Relaxed surfaces of Ti5NbC4 (C2/m)

Miller indices refer to the conventional cell with roughly a = 13.4 Å, b = 3.1 Å, c = 6.2 Å, beta = 104.8°. A slab's termination, or an adsorbate's site, needn't be the most stable one. Unless it was free, the lattice is the bulk crystal's, which may come from another functional.

A (100) slab (8 C, 2 Nb and 10 Ti atoms), relaxed in r2SCAN:
20
Lattice="3.1053 0 0 0 6.1671 0 0 0 25.6348" pbc="T T F"
C 0 5.84 7.339
Ti 1.553 1.088 7.542
Ti 1.553 4.419 7.521
C 1.553 1.249 9.614
Ti 0 2.756 9.564
C 1.553 4.242 9.576
Nb 0 5.833 9.628
Ti 1.553 1.111 11.727
Ti 1.553 4.376 11.727
C 0 5.85 11.818
C 1.553 4.143 13.817
Ti 0 2.715 13.908
Ti 0 5.618 13.908
C 0 2.577 16.021
Nb 1.553 4.16 16.007
Ti 1.553 1.071 16.071
C 0 5.751 16.059
Ti 0 2.739 18.093
Ti 0 5.574 18.113
C 1.553 4.153 18.296

A (11-2) slab (20 C, 5 Nb and 25 Ti atoms, net moment 1.7 μB), relaxed in r2SCAN:
50
Lattice="6.8271 0 0 2.9496 8.2405 0 0 0 23.7107" pbc="T T F"
C 6.769 0.102 7.378
C 8.28 4.119 7.407
C 6.933 6.959 7.403
Ti 4.779 0.631 7.548
Ti 6.312 4.974 7.529
C 4.261 5.491 7.473
Ti 7.535 2.134 7.643
Ti 3.46 3.598 7.605
Nb 9.002 6.209 7.608
Ti 4.875 7.486 7.603
C 4.681 0.791 9.635
C 7.481 2.169 9.631
Ti 6.987 6.998 9.608
Nb 6.763 0.044 9.714
Ti 5.439 2.742 9.705
Ti 8.25 4.193 9.71
Ti 4.221 5.592 9.657
C 8.996 6.188 9.696
C 4.971 7.555 9.718
Ti 2.656 1.336 9.756
Ti 4.754 0.848 11.772
C 5.381 2.889 11.809
C 8.184 4.248 11.811
Ti 4.912 7.688 11.819
C 6.758 0.037 11.899
C 2.734 1.396 11.902
Nb 7.471 2.143 11.855
Ti 3.361 3.437 11.939
Ti 6.153 4.838 11.892
Ti 8.946 6.263 11.855
Ti 6.692 0.093 14.001
Ti 2.676 1.543 14.006
Ti 5.459 2.949 13.954
Nb 8.179 4.242 13.997
C 6.093 4.97 13.993
C 8.896 6.338 14.014
C 7.461 2.116 14.08
C 3.434 3.495 14.076
Ti 4.078 5.527 14.103
Ti 6.843 6.934 14.054
Ti 4.655 0.688 16.105
Ti 7.407 2.151 16.067
Ti 6.19 5.04 16.108
Nb 8.889 6.316 16.103
Ti 3.336 3.654 16.163
C 6.804 7.035 16.238
Ti 4.753 7.552 16.181
C 6.662 0.166 16.304
C 8.173 4.183 16.332
C 4.132 5.567 16.308

A (001) slab (16 C, 4 Nb and 20 Ti atoms, net moment 4.2 μB), relaxed in r2SCAN:
40
Lattice="6.2107 0 0 1.5527 6.6482 0 0 0 26.7034" pbc="T T F"
Ti 1.553 6.598 7.621
Ti 4.689 2.442 8.479
Ti 1.524 2.471 8.479
C 1.524 0.412 8.776
C 4.692 0.397 8.782
Ti 3.084 5.021 9.496
Ti 6.238 5.019 9.512
C 3.107 2.901 9.745
C 6.214 2.914 9.791
Nb 3.106 0.754 10.34
Nb 6.213 0.792 10.471
C 4.658 5.284 10.9
C 1.558 5.288 10.954
Ti 1.567 3.2 11.241
Ti 4.649 3.208 11.232
C 1.56 1.141 11.932
C 4.654 1.143 11.931
Ti 3.125 5.701 12.288
Ti 6.195 5.695 12.294
Ti 3.107 1.57 13.328
Ti 6.209 1.587 13.376
Ti 1.533 4.105 14.416
Ti 4.674 4.11 14.409
C 1.545 2.016 14.772
C 4.662 2.014 14.772
Ti 3.091 6.605 15.462
Ti 6.22 6.597 15.472
C 3.1 4.517 15.75
C 6.21 4.521 15.803
Nb 3.103 2.364 16.232
Nb 6.21 2.403 16.364
C 3.102 0.243 16.913
C 6.209 0.256 16.958
Ti 1.574 4.785 17.207
Ti 4.631 4.787 17.191
C 1.582 2.745 17.928
C 4.624 2.76 17.922
Ti 1.581 0.686 18.224
Ti 4.627 0.715 18.224
Ti 3.105 3.208 19.083
